Relaxed structures from a DFT study of these cases:
- the reaction [C2H3O2]* + HfCl4 → Cl* + [C2H3O2]HfCl3* at a full inhibitor layer of acetic acid (bound by AcOH + OH* → C2H3O2* + H2O; 4.1 per nm²), less one molecule per cell, on amorphous TiO2 with 4.1 OH per nm²
- the reaction O-H* + HfCl4 → O-HfCl3* + HCl at a full inhibitor layer of acetic acid (bound by AcOH + OH* → C2H3O2* + H2O; 4.1 per nm²), less one molecule per cell, on amorphous TiO2 with 4.1 OH per nm²
- HfCl4 adsorbed on a full inhibitor layer of acetic acid (bound by AcOH + OH* → C2H3O2* + H2O; 4.1 per nm²), less one molecule per cell, on amorphous TiO2 with 4.1 OH per nm²
- the reaction [C2H3O2]* + HfCl4 → Cl* + [C2H3O2]HfCl3* at a full inhibitor layer of acetic acid (bound by AcOH + OH* → C2H3O2* + H2O; 4.1 per nm²) on amorphous TiO2 with 4.1 OH per nm²
- HfCl4 adsorbed on a full inhibitor layer of acetic acid (bound by AcOH + OH* → C2H3O2* + H2O; 4.1 per nm²) on amorphous TiO2 with 4.1 OH per nm²

They can include metastable forms and reference structures, such as a clean host or a free molecule. Learned potentials proposed many of the starting structures, and made any amorphous part.

A slab (C10Cl4H16HfO80Ti36), relaxed in r2SCAN+rVV10 with the first 47 atoms held:
147
Lattice="13 0 0 -6.5 11.2583 0 0 0 30" pbc="T T F"
O 7.145 3.862 6
O -3.152 5.491 6.403
O 4.19 3.112 6.476
O 3.922 0.177 6.751
Ti 8.773 4.061 6.781
O -2.293 8.465 6.923
O 9.6 2.466 7.042
Ti 5.65 3.967 7.07
Ti -2.344 6.75 7.475
Ti 3.905 1.723 7.724
O 5.365 5.664 7.66
Ti -2.189 10.043 7.885
O -0.652 6.258 7.987
Ti 9.406 1.253 8.396
O 8.118 4.448 8.43
O 4.618 8.38 8.356
O 4.009 11.092 8.418
O 5.609 2.754 8.466
O 7.615 0.843 8.588
O 2.293 1.978 8.579
O -0.467 9.516 8.633
O -3.709 9.711 8.83
Ti 5.281 6.845 9.042
O 4.681 0.531 9.054
O -3.212 6.684 9.059
O 7.301 7.459 9.077
O 1.489 4.777 9.332
O 6.505 10.214 9.357
Ti 4.756 9.804 9.48
Ti 6.247 1.338 9.596
Ti 8.244 5.801 9.605
Ti 0.101 5.889 9.558
Ti -5.105 9.102 9.731
O 9.809 2.031 9.945
O 3.756 6.204 9.909
Ti 1.299 1.832 10.098
Ti 0.307 9.35 10.187
O 2.165 9.78 10.227
O -0.526 1.768 10.281
O 6.402 5.481 10.282
O 0.693 7.411 10.531
Ti 2.87 4.807 10.566
O -1.097 5.112 10.661
O 4.293 3.589 10.766
O 5.373 8.192 10.752
O -0.17 11.157 10.923
O 1.778 0.325 10.963
O 8.952 4.969 11.124
Ti 10.961 1.419 11.194
O 6.764 2.584 11.181
O 4.352 10.736 11.241
O 1.827 3.091 11.31
O -1.357 8.937 11.295
O -4.363 8.709 11.396
Ti 5.79 4.27 11.45
Ti -2.415 4.829 11.857
Ti 2.643 10.214 11.929
O 1.958 5.51 12.096
O 8.823 0.791 12.215
O 10.853 2.936 12.255
O 4.69 5.748 12.299
Ti 1.565 7.328 12.277
O 3.154 8.154 12.323
Ti -2.828 8.53 12.287
O 0.929 9.327 12.336
Ti 5.161 7.679 12.419
O -2.461 6.698 12.496
Ti 2.323 0.202 12.727
Ti -0.678 10.368 12.682
Ti 7.473 1.853 12.79
O -2.583 10.535 12.783
O 6.855 7.231 12.967
Ti 1.821 3.511 13.167
O 6.097 4.032 13.406
O 6.303 0.699 13.482
O 5.528 9.292 13.506
O 11.435 0.936 13.597
O 2.297 1.787 13.582
O 0.17 3.72 13.694
O -5.19 10.395 13.681
O -2.277 4.683 13.79
O -3.71 8.168 14.039
Ti 7.459 8.584 14.009
O 3.011 10.044 13.988
Ti -1.434 2.835 14.121
Ti 4.628 5.145 14.065
O 1.248 7.37 14.119
O -0.897 9.055 14.107
O 8.179 2.713 14.293
O 3.112 4.288 14.289
Ti -3.013 6.313 14.331
O 4.255 7.056 14.383
Ti 4.772 10.65 14.535
O 8.363 5.613 14.785
Ti 2.894 8.397 14.864
Ti 7.208 4.279 15.141
Ti -0.28 7.863 15.286
O -0.011 2.03 15.536
O -1.711 6.809 15.483
O 10.548 2.849 15.596
O 5.72 5.461 15.62
H 4.032 1.056 15.702
O 5.814 2.766 15.736
O 6.875 8.079 15.699
O 6.189 11.083 15.793
O 4.295 8.973 15.906
H -1.37 10.917 15.867
C 0.318 0.928 16.004
O 1.406 9.178 16.025
O 10.075 0.281 16.131
C 6.051 1.578 16.064
Ti 8.907 2.265 16.113
Ti 5.333 7.339 16.07
C 4.889 0.653 16.234
O 7.227 1.116 16.277
O 2.877 6.921 16.464
O 0.705 6.465 16.564
O 8.103 3.721 16.665
H -4.433 11.186 16.677
H 2.123 1.718 16.819
C 1.893 6.175 16.814
C 1.503 0.83 16.909
O -0.489 8.919 17.027
C 0.709 9.296 17.102
H 4.648 0.568 17.298
H 3.157 4.51 17.279
C 10.199 0.49 17.387
H 1.396 4.217 17.482
C 2.204 4.936 17.595
H 4.904 10.033 17.847
H 1.159 0.729 17.942
O 9.519 1.443 17.874
O 5.209 7.204 17.972
H 4.268 7.1 18.187
H 1.352 10.906 18.275
C 4.592 10.973 18.285
C 1.291 9.818 18.354
H 11.977 0.327 18.474
H 2.298 9.421 18.486
H 2.282 5.205 18.653
Cl 7.612 8.891 18.939
H 0.66 9.554 19.199
H 4.099 10.835 19.247
Cl 6.876 5.07 19.551
Hf 6.243 7.27 19.937
Cl 3.964 7.681 20.547
Cl 7.033 7.506 22.12

A slab (C10H16O80Ti36), relaxed in r2SCAN+rVV10 with the first 47 atoms held:
142
Lattice="13 0 0 -6.5 11.2583 0 0 0 27.5" pbc="T T F"
O 7.145 3.862 6
O -3.152 5.491 6.403
O 4.19 3.112 6.476
O 3.922 0.177 6.751
Ti 8.773 4.061 6.781
O -2.293 8.465 6.923
O 9.6 2.466 7.042
Ti 5.65 3.967 7.069
Ti -2.344 6.75 7.476
Ti 3.905 1.723 7.724
O 5.365 5.664 7.66
Ti -2.189 10.043 7.885
O -0.652 6.258 7.987
Ti 9.406 1.253 8.396
O 8.118 4.448 8.43
O 4.618 8.38 8.356
O 4.009 11.092 8.418
O 5.609 2.754 8.466
O 7.615 0.843 8.588
O 2.293 1.978 8.579
O -0.467 9.516 8.633
O -3.709 9.711 8.83
Ti 5.281 6.845 9.042
O 4.681 0.531 9.054
O -3.212 6.684 9.059
O 7.301 7.459 9.077
O 1.489 4.777 9.332
O 6.505 10.214 9.357
Ti 4.756 9.804 9.48
Ti 6.247 1.338 9.596
Ti 8.244 5.801 9.605
Ti 0.101 5.889 9.558
Ti -5.105 9.102 9.731
O 9.809 2.031 9.945
O 3.756 6.204 9.909
Ti 1.299 1.832 10.098
Ti 0.307 9.35 10.187
O 2.165 9.78 10.227
O -0.526 1.768 10.281
O 6.402 5.481 10.282
O 0.693 7.411 10.531
Ti 2.87 4.807 10.566
O -1.097 5.112 10.661
O 4.293 3.589 10.766
O 5.373 8.192 10.752
O -0.17 11.157 10.923
O 1.778 0.325 10.963
O 8.953 4.971 11.125
Ti 10.961 1.423 11.194
O 6.764 2.583 11.181
O 4.351 10.741 11.241
O 1.827 3.091 11.313
O -1.357 8.939 11.3
Ti 5.791 4.271 11.45
O -4.36 8.711 11.394
Ti -2.414 4.835 11.858
Ti 2.641 10.225 11.93
O 1.96 5.511 12.095
O 8.823 0.801 12.211
O 10.855 2.941 12.256
O 4.697 5.743 12.29
Ti 1.565 7.328 12.273
O 3.154 8.163 12.346
Ti -2.832 8.534 12.293
O 0.929 9.331 12.337
Ti 5.169 7.674 12.422
O -2.457 6.702 12.497
Ti 2.318 0.196 12.73
Ti -0.677 10.369 12.68
Ti 7.474 1.861 12.794
O -2.583 10.538 12.787
O 6.857 7.228 12.976
Ti 1.828 3.507 13.169
O 6.113 4.039 13.406
O 6.309 0.702 13.48
O 5.535 9.296 13.504
O 11.441 0.946 13.603
O 2.3 1.783 13.584
O 0.176 3.717 13.701
O -5.181 10.391 13.7
O -2.272 4.688 13.791
O -3.71 8.166 14.044
Ti 7.447 8.577 14.036
O 3.021 10.066 13.979
Ti -1.431 2.843 14.12
Ti 4.633 5.158 14.066
O 1.238 7.36 14.106
O -0.898 9.055 14.109
O 8.189 2.718 14.301
O 3.121 4.286 14.283
Ti -3.005 6.32 14.334
O 4.261 7.052 14.357
Ti 4.771 10.649 14.53
O 8.375 5.617 14.801
Ti 2.925 8.379 14.817
Ti 7.203 4.294 15.139
Ti -0.269 7.863 15.279
O 0.003 2.031 15.547
O -1.705 6.811 15.493
O 10.56 2.866 15.607
O 5.726 5.456 15.62
H 4.06 1.041 15.658
O 5.826 2.759 15.732
O 6.87 8.081 15.716
O 6.188 11.083 15.802
O 4.289 8.982 15.897
H -1.342 10.904 15.853
C 0.33 0.921 15.996
O 1.407 9.176 15.981
O 10.076 0.3 16.138
C 6.068 1.572 16.057
Ti 8.915 2.285 16.106
C 4.908 0.641 16.209
Ti 5.315 7.343 16.153
O 7.244 1.114 16.284
O 2.901 6.921 16.398
H -4.37 11.199 16.533
O 0.731 6.486 16.575
O 8.101 3.73 16.678
H 2.138 1.709 16.824
C 1.93 6.185 16.777
C 1.545 0.8 16.863
O -0.465 8.93 17.031
C 0.74 9.293 17.072
H 1.526 4.159 17.247
H 4.647 0.565 17.268
H 3.267 4.602 17.325
C 10.206 0.508 17.391
C 2.248 4.926 17.523
H 1.237 0.604 17.892
O 9.538 1.465 17.887
H 4.835 10.002 17.871
O 5.335 7.152 17.962
C 1.365 9.797 18.312
H 1.409 10.888 18.252
C 4.597 10.976 18.285
H 12.022 0.284 18.413
H 6.155 6.963 18.428
H 2.38 9.409 18.386
H 2.143 5.123 18.593
H 0.769 9.509 19.174
H 4.131 10.902 19.266

A slab (C10H16O80Ti36), relaxed in r2SCAN+rVV10 with the first 47 atoms held:
142
Lattice="13 0 0 -6.5 11.2583 0 0 0 27.5" pbc="T T F"
O 7.145 3.862 6
O -3.152 5.491 6.403
O 4.19 3.112 6.476
O 3.922 0.177 6.751
Ti 8.773 4.061 6.781
O -2.293 8.465 6.923
O 9.6 2.466 7.042
Ti 5.65 3.967 7.069
Ti -2.344 6.75 7.476
Ti 3.905 1.723 7.724
O 5.365 5.664 7.66
Ti -2.189 10.043 7.885
O -0.652 6.258 7.987
Ti 9.406 1.253 8.396
O 8.118 4.448 8.43
O 4.618 8.38 8.356
O 4.009 11.092 8.418
O 5.609 2.754 8.466
O 7.615 0.843 8.588
O 2.293 1.978 8.579
O -0.467 9.516 8.633
O -3.709 9.711 8.83
Ti 5.281 6.845 9.042
O 4.681 0.531 9.054
O -3.212 6.684 9.059
O 7.301 7.459 9.077
O 1.489 4.777 9.332
O 6.505 10.214 9.357
Ti 4.756 9.804 9.48
Ti 6.247 1.338 9.596
Ti 8.244 5.801 9.605
Ti 0.101 5.889 9.558
Ti -5.105 9.102 9.731
O 9.809 2.031 9.945
O 3.756 6.204 9.909
Ti 1.299 1.832 10.098
Ti 0.307 9.35 10.187
O 2.165 9.78 10.227
O -0.526 1.768 10.281
O 6.402 5.481 10.282
O 0.693 7.411 10.531
Ti 2.87 4.807 10.566
O -1.097 5.112 10.661
O 4.293 3.589 10.766
O 5.373 8.192 10.752
O -0.17 11.157 10.923
O 1.778 0.325 10.963
O 8.953 4.97 11.125
Ti 10.961 1.422 11.193
O 6.765 2.584 11.181
O 4.35 10.74 11.24
O 1.826 3.091 11.311
O -1.357 8.939 11.301
Ti 5.79 4.271 11.45
O -4.364 8.711 11.395
Ti -2.415 4.833 11.857
Ti 2.642 10.221 11.93
O 1.959 5.509 12.095
O 8.821 0.797 12.213
O 10.854 2.94 12.256
O 4.695 5.745 12.293
Ti 1.566 7.329 12.276
O 3.156 8.159 12.347
Ti -2.834 8.533 12.291
O 0.93 9.329 12.336
Ti 5.169 7.676 12.423
O -2.46 6.701 12.495
Ti 2.321 0.203 12.73
Ti -0.679 10.368 12.679
Ti 7.473 1.859 12.792
O -2.583 10.537 12.785
O 6.855 7.231 12.976
Ti 1.826 3.513 13.167
O 6.108 4.033 13.408
O 6.304 0.703 13.479
O 5.532 9.301 13.503
O 11.438 0.944 13.603
O 2.304 1.791 13.583
O 0.174 3.721 13.699
O -5.184 10.403 13.698
O -2.275 4.687 13.79
O -3.709 8.169 14.039
Ti 7.448 8.587 14.03
O 3.018 10.06 13.984
Ti -1.433 2.845 14.119
Ti 4.633 5.154 14.066
O 1.237 7.359 14.108
O -0.894 9.062 14.113
O 8.186 2.713 14.302
O 3.117 4.291 14.286
Ti -3.013 6.321 14.331
O 4.273 7.053 14.374
Ti 4.77 10.652 14.531
O 8.369 5.612 14.793
Ti 2.928 8.383 14.834
Ti 7.204 4.288 15.143
Ti -0.273 7.861 15.276
O 0.003 2.036 15.542
O -1.711 6.813 15.486
O 10.557 2.862 15.605
O 5.721 5.444 15.624
H 4.058 1.023 15.657
O 5.82 2.751 15.738
O 6.875 8.11 15.706
H -1.336 10.892 15.844
O 6.185 11.09 15.803
O 4.283 8.977 15.906
C 0.327 0.927 15.996
O 1.408 9.162 15.996
O 10.074 0.295 16.14
C 6.065 1.563 16.057
Ti 8.913 2.278 16.106
Ti 5.333 7.334 16.137
C 4.909 0.627 16.206
O 7.242 1.107 16.281
O 2.892 6.882 16.415
O 0.714 6.464 16.558
H 2.178 1.681 16.746
O 8.101 3.722 16.677
C 1.907 6.142 16.75
H -4.433 11.151 16.651
C 1.534 0.816 16.876
O -0.469 8.917 17.037
H 1.47 4.099 17.111
C 0.732 9.288 17.08
H 3.212 4.501 17.225
H 4.649 0.542 17.265
C 10.204 0.503 17.393
C 2.199 4.84 17.436
H 1.212 0.762 17.919
O 9.535 1.459 17.889
O 5.387 7.158 17.939
H 4.826 9.992 17.876
H 1.37 10.904 18.249
C 1.345 9.813 18.318
C 4.596 10.971 18.285
H 12.027 0.269 18.402
H 4.792 6.603 18.449
H 2.368 9.447 18.397
H 2.077 4.978 18.514
H 0.753 9.522 19.181
H 4.138 10.907 19.271

A slab (C10H16O80Ti36), relaxed in r2SCAN+rVV10 with the first 47 atoms held:
142
Lattice="13 0 0 -6.5 11.2583 0 0 0 27.5" pbc="T T F"
O 7.145 3.862 6
O -3.152 5.491 6.403
O 4.19 3.112 6.476
O 3.922 0.177 6.751
Ti 8.773 4.061 6.781
O -2.293 8.465 6.923
O 9.6 2.466 7.042
Ti 5.65 3.967 7.069
Ti -2.344 6.75 7.476
Ti 3.905 1.723 7.724
O 5.365 5.664 7.66
Ti -2.189 10.043 7.885
O -0.652 6.258 7.987
Ti 9.406 1.253 8.396
O 8.118 4.448 8.43
O 4.618 8.38 8.356
O 4.009 11.092 8.418
O 5.609 2.754 8.466
O 7.615 0.843 8.588
O 2.293 1.978 8.579
O -0.467 9.516 8.633
O -3.709 9.711 8.83
Ti 5.281 6.845 9.042
O 4.681 0.531 9.054
O -3.212 6.684 9.059
O 7.301 7.459 9.077
O 1.489 4.777 9.332
O 6.505 10.214 9.357
Ti 4.756 9.804 9.48
Ti 6.247 1.338 9.596
Ti 8.244 5.801 9.605
Ti 0.101 5.889 9.558
Ti -5.105 9.102 9.731
O 9.809 2.031 9.945
O 3.756 6.204 9.909
Ti 1.299 1.832 10.098
Ti 0.307 9.35 10.187
O 2.165 9.78 10.227
O -0.526 1.768 10.281
O 6.402 5.481 10.282
O 0.693 7.411 10.531
Ti 2.87 4.807 10.566
O -1.097 5.112 10.661
O 4.293 3.589 10.766
O 5.373 8.192 10.752
O -0.17 11.157 10.923
O 1.778 0.325 10.963
O 8.952 4.97 11.125
Ti 10.961 1.422 11.194
O 6.764 2.584 11.181
O 4.35 10.74 11.24
O 1.827 3.091 11.311
O -1.357 8.939 11.3
Ti 5.79 4.271 11.45
O -4.364 8.711 11.395
Ti -2.415 4.834 11.857
Ti 2.641 10.222 11.931
O 1.96 5.51 12.095
O 8.821 0.798 12.213
O 10.854 2.941 12.255
O 4.696 5.744 12.293
Ti 1.565 7.328 12.275
Ti -2.834 8.533 12.291
O 0.93 9.329 12.336
Ti 5.17 7.675 12.423
O 3.156 8.16 12.351
O -2.459 6.701 12.495
Ti 2.321 0.202 12.73
Ti -0.678 10.369 12.678
Ti 7.473 1.86 12.793
O -2.583 10.537 12.786
O 6.855 7.231 12.977
Ti 1.827 3.512 13.167
O 6.109 4.033 13.407
O 6.305 0.703 13.479
O 5.532 9.3 13.503
O 11.438 0.945 13.603
O 2.304 1.789 13.584
O 0.175 3.72 13.699
O -5.183 10.403 13.699
O -2.275 4.688 13.79
O -3.709 8.169 14.039
Ti 7.448 8.587 14.031
O 3.018 10.062 13.983
Ti -1.433 2.845 14.119
Ti 4.634 5.153 14.066
O 1.237 7.358 14.106
O -0.896 9.061 14.112
O 8.187 2.713 14.302
O 3.118 4.29 14.286
Ti -3.012 6.321 14.332
O 4.274 7.052 14.374
Ti 4.769 10.652 14.53
O 8.369 5.613 14.795
Ti 2.928 8.383 14.829
Ti 7.204 4.288 15.144
Ti -0.273 7.862 15.275
O 0.003 2.035 15.543
O -1.711 6.813 15.487
O 10.558 2.863 15.606
O 5.721 5.444 15.624
H 4.059 1.023 15.655
O 5.82 2.752 15.738
O 6.874 8.111 15.707
H -1.336 10.893 15.846
O 6.184 11.089 15.803
O 4.282 8.978 15.903
C 0.327 0.926 15.996
O 1.406 9.162 15.992
O 10.073 0.296 16.14
C 6.065 1.564 16.057
Ti 8.914 2.278 16.107
Ti 5.332 7.334 16.137
C 4.909 0.627 16.205
O 7.242 1.108 16.284
O 2.893 6.883 16.413
O 0.715 6.463 16.556
H -4.429 11.152 16.637
O 8.1 3.722 16.678
C 1.908 6.143 16.749
H 2.176 1.681 16.751
C 1.536 0.812 16.873
O -0.469 8.918 17.035
H 1.462 4.105 17.14
C 0.732 9.287 17.078
H 3.209 4.497 17.213
H 4.648 0.544 17.264
C 10.204 0.504 17.393
C 2.203 4.845 17.442
H 1.215 0.744 17.916
O 9.536 1.46 17.89
O 5.385 7.159 17.938
H 4.83 9.995 17.873
H 1.371 10.903 18.245
C 1.348 9.813 18.314
C 4.597 10.972 18.284
H 12.026 0.274 18.404
H 4.784 6.608 18.446
H 2.371 9.447 18.391
H 2.106 4.995 18.521
H 0.757 9.52 19.179
H 4.137 10.905 19.269

A slab (C10Cl4H16HfO80Ti36), relaxed in r2SCAN+rVV10 with the first 47 atoms held:
147
Lattice="13 0 0 -6.5 11.2583 0 0 0 30" pbc="T T F"
O 7.145 3.862 6
O -3.152 5.491 6.403
O 4.19 3.112 6.476
O 3.922 0.177 6.751
Ti 8.773 4.061 6.781
O -2.293 8.465 6.923
O 9.6 2.466 7.042
Ti 5.65 3.967 7.07
Ti -2.344 6.75 7.475
Ti 3.905 1.723 7.724
O 5.365 5.664 7.66
Ti -2.189 10.043 7.885
O -0.652 6.258 7.987
Ti 9.406 1.253 8.396
O 8.118 4.448 8.43
O 4.618 8.38 8.356
O 4.009 11.092 8.418
O 5.609 2.754 8.466
O 7.615 0.843 8.588
O 2.293 1.978 8.579
O -0.467 9.516 8.633
O -3.709 9.711 8.83
Ti 5.281 6.845 9.042
O 4.681 0.531 9.054
O -3.212 6.684 9.059
O 7.301 7.459 9.077
O 1.489 4.777 9.332
O 6.505 10.214 9.357
Ti 4.756 9.804 9.48
Ti 6.247 1.338 9.596
Ti 8.244 5.801 9.605
Ti 0.101 5.889 9.558
Ti -5.105 9.102 9.731
O 9.809 2.031 9.945
O 3.756 6.204 9.909
Ti 1.299 1.832 10.098
Ti 0.307 9.35 10.187
O 2.165 9.78 10.227
O -0.526 1.768 10.281
O 6.402 5.481 10.282
O 0.693 7.411 10.531
Ti 2.87 4.807 10.566
O -1.097 5.112 10.661
O 4.293 3.589 10.766
O 5.373 8.192 10.752
O -0.17 11.157 10.923
O 1.778 0.325 10.963
O 8.956 4.96 11.12
Ti 10.959 1.409 11.187
O 6.766 2.586 11.184
O 4.358 10.731 11.241
O 1.824 3.091 11.309
O -1.354 8.933 11.304
O -4.377 8.709 11.399
Ti 5.787 4.276 11.454
Ti -2.413 4.815 11.854
Ti 2.65 10.174 11.928
O 1.953 5.506 12.099
O 8.831 0.761 12.229
O 3.152 8.145 12.228
O 10.861 2.919 12.261
O 4.68 5.757 12.293
Ti 1.568 7.332 12.282
Ti -2.838 8.524 12.278
O 0.929 9.321 12.335
Ti 5.15 7.686 12.42
O -2.464 6.691 12.483
Ti 2.325 0.203 12.728
Ti -0.681 10.36 12.694
Ti 7.481 1.827 12.772
O -2.586 10.523 12.785
O 6.841 7.232 12.971
Ti 1.825 3.514 13.164
O 6.091 4.063 13.408
O 6.297 0.698 13.48
O 5.528 9.3 13.513
O 11.419 0.917 13.628
O 2.319 1.793 13.575
O 0.176 3.705 13.711
O -5.19 10.411 13.697
O -2.272 4.676 13.787
O -3.704 8.169 14.025
Ti 7.457 8.59 14.004
O 3.013 9.973 14.021
Ti -1.429 2.821 14.126
Ti 4.609 5.184 14.067
O 1.265 7.393 14.141
O -0.869 9.084 14.139
O 8.178 2.714 14.274
O 3.109 4.298 14.287
Ti -3.011 6.312 14.313
O 4.233 7.082 14.384
Ti 4.757 10.629 14.55
O 8.363 5.614 14.766
Ti 2.887 8.373 14.982
Ti 7.19 4.295 15.11
Ti -0.274 7.861 15.303
O 0.011 2.004 15.548
O -1.714 6.816 15.466
O 10.556 2.838 15.601
O 5.724 5.47 15.612
H 4.034 1.067 15.683
O 5.815 2.775 15.715
O 6.903 8.106 15.692
O 6.149 11.068 15.834
H -1.385 10.926 15.942
C 0.31 0.898 16.024
O 4.307 8.951 15.99
C 6.046 1.592 16.06
Ti 8.889 2.281 16.072
Ti 5.371 7.34 16.125
O 1.414 9.161 16.134
O 10.033 0.281 16.164
C 4.877 0.682 16.251
O 7.221 1.124 16.275
O 2.867 6.829 16.463
O 8.101 3.731 16.646
O 0.679 6.47 16.574
H -4.397 11.173 16.569
H 1.571 4.019 16.704
C 1.862 6.098 16.757
C 1.505 0.759 16.913
H 2.095 1.671 16.922
O -0.531 8.909 17.046
C 0.66 9.29 17.171
H 4.616 0.663 17.313
C 2.094 4.74 17.336
C 10.151 0.491 17.413
H 3.152 4.492 17.384
H 1.176 0.521 17.927
O 9.498 1.481 17.883
O 5.459 7.103 17.942
H 4.757 9.986 17.918
H 1.646 4.694 18.33
H 1.258 10.93 18.324
C 4.505 10.956 18.333
C 1.177 9.846 18.435
H 11.924 0.265 18.498
H 2.168 9.44 18.637
Cl 5.43 3.905 19.162
H 0.498 9.626 19.254
H 4.008 10.876 19.3
H 8.935 1.562 19.614
Hf 5.256 6.185 19.57
Cl 3.138 6.752 20.361
Cl 8.477 1.33 20.81
Cl 6.907 6.927 21.016

A slab (C10Cl3H15HfO80Ti36), relaxed in r2SCAN+rVV10 with the first 47 atoms held:
145
Lattice="13 0 0 -6.5 11.2583 0 0 0 30" pbc="T T F"
O 7.145 3.862 6
O -3.152 5.491 6.403
O 4.19 3.112 6.476
O 3.922 0.177 6.751
Ti 8.773 4.061 6.781
O -2.293 8.465 6.923
O 9.6 2.466 7.042
Ti 5.65 3.967 7.07
Ti -2.344 6.75 7.475
Ti 3.905 1.723 7.724
O 5.365 5.664 7.66
Ti -2.189 10.043 7.885
O -0.652 6.258 7.987
Ti 9.406 1.253 8.396
O 8.118 4.448 8.43
O 4.618 8.38 8.356
O 4.009 11.092 8.418
O 5.609 2.754 8.466
O 7.615 0.843 8.588
O 2.293 1.978 8.579
O -0.467 9.516 8.633
O -3.709 9.711 8.83
Ti 5.281 6.845 9.042
O 4.681 0.531 9.054
O -3.212 6.684 9.059
O 7.301 7.459 9.077
O 1.489 4.777 9.332
O 6.505 10.214 9.357
Ti 4.756 9.804 9.48
Ti 6.247 1.338 9.596
Ti 8.244 5.801 9.605
Ti 0.101 5.889 9.558
Ti -5.105 9.102 9.731
O 9.809 2.031 9.945
O 3.756 6.204 9.909
Ti 1.299 1.832 10.098
Ti 0.307 9.35 10.187
O 2.165 9.78 10.227
O -0.526 1.768 10.281
O 6.402 5.481 10.282
O 0.693 7.411 10.531
Ti 2.87 4.807 10.566
O -1.097 5.112 10.661
O 4.293 3.589 10.766
O 5.373 8.192 10.752
O -0.17 11.157 10.923
O 1.778 0.325 10.963
O 8.954 4.97 11.124
Ti 10.96 1.422 11.194
O 6.766 2.583 11.181
O 4.352 10.739 11.24
O 1.827 3.091 11.312
O -1.355 8.937 11.302
Ti 5.791 4.27 11.447
O -4.362 8.71 11.395
Ti -2.414 4.832 11.859
Ti 2.644 10.218 11.93
O 1.958 5.511 12.095
O 8.824 0.794 12.213
O 10.853 2.938 12.257
O 4.694 5.743 12.292
Ti 1.565 7.328 12.274
O 3.154 8.158 12.336
Ti -2.832 8.531 12.29
O 0.931 9.328 12.336
Ti 5.168 7.676 12.421
O -2.456 6.7 12.497
Ti 2.322 0.199 12.729
Ti -0.677 10.364 12.686
Ti 7.474 1.854 12.792
O -2.582 10.534 12.788
O 6.858 7.229 12.967
Ti 1.825 3.509 13.168
O 6.108 4.035 13.402
O 6.308 0.699 13.483
O 5.533 9.297 13.503
O 11.436 0.941 13.605
O 2.302 1.786 13.583
O 0.173 3.717 13.697
O -5.184 10.396 13.693
O -2.272 4.687 13.792
O -3.706 8.167 14.042
Ti 7.452 8.582 14.022
O 3.021 10.052 13.988
Ti -1.434 2.841 14.123
Ti 4.632 5.153 14.064
O 1.249 7.366 14.115
O -0.888 9.058 14.117
O 8.188 2.712 14.296
O 3.119 4.289 14.283
Ti -3.006 6.32 14.336
O 4.266 7.057 14.362
Ti 4.773 10.649 14.535
O 8.371 5.616 14.782
Ti 2.913 8.377 14.831
Ti 7.208 4.287 15.122
Ti -0.268 7.862 15.291
O -0.005 2.033 15.544
O -1.701 6.808 15.49
O 10.552 2.861 15.605
O 5.729 5.456 15.617
H 4.047 1.051 15.693
O 5.821 2.766 15.722
O 6.865 8.091 15.696
O 6.191 11.085 15.802
O 4.296 8.971 15.914
H -1.357 10.915 15.906
C 0.324 0.929 16.003
O 1.416 9.174 16.005
O 10.077 0.291 16.143
C 6.059 1.584 16.067
Ti 8.909 2.282 16.116
Ti 5.316 7.345 16.123
C 4.899 0.66 16.244
O 7.236 1.126 16.292
O 2.904 6.909 16.407
O 0.733 6.479 16.575
H -4.404 11.195 16.622
O 8.096 3.735 16.667
H 2.133 1.72 16.819
C 1.928 6.178 16.789
C 1.524 0.823 16.892
O -0.467 8.925 17.035
C 0.735 9.296 17.088
H 3.202 4.516 17.236
H 4.647 0.607 17.308
C 10.208 0.508 17.394
H 1.441 4.212 17.431
C 2.247 4.932 17.556
H 1.196 0.691 17.926
O 9.535 1.464 17.885
O 5.429 7.08 17.942
H 4.882 10.031 17.87
C 1.342 9.814 18.331
H 1.375 10.904 18.265
C 4.606 10.991 18.293
H 12.008 0.328 18.449
H 2.36 9.438 18.419
H 2.327 5.186 18.616
Cl 8.676 6.456 18.735
Hf 6.434 6.16 19.244
H 0.74 9.526 19.188
Cl 5.739 3.936 19.265
H 4.127 10.888 19.266
Cl 5.932 7.171 21.278
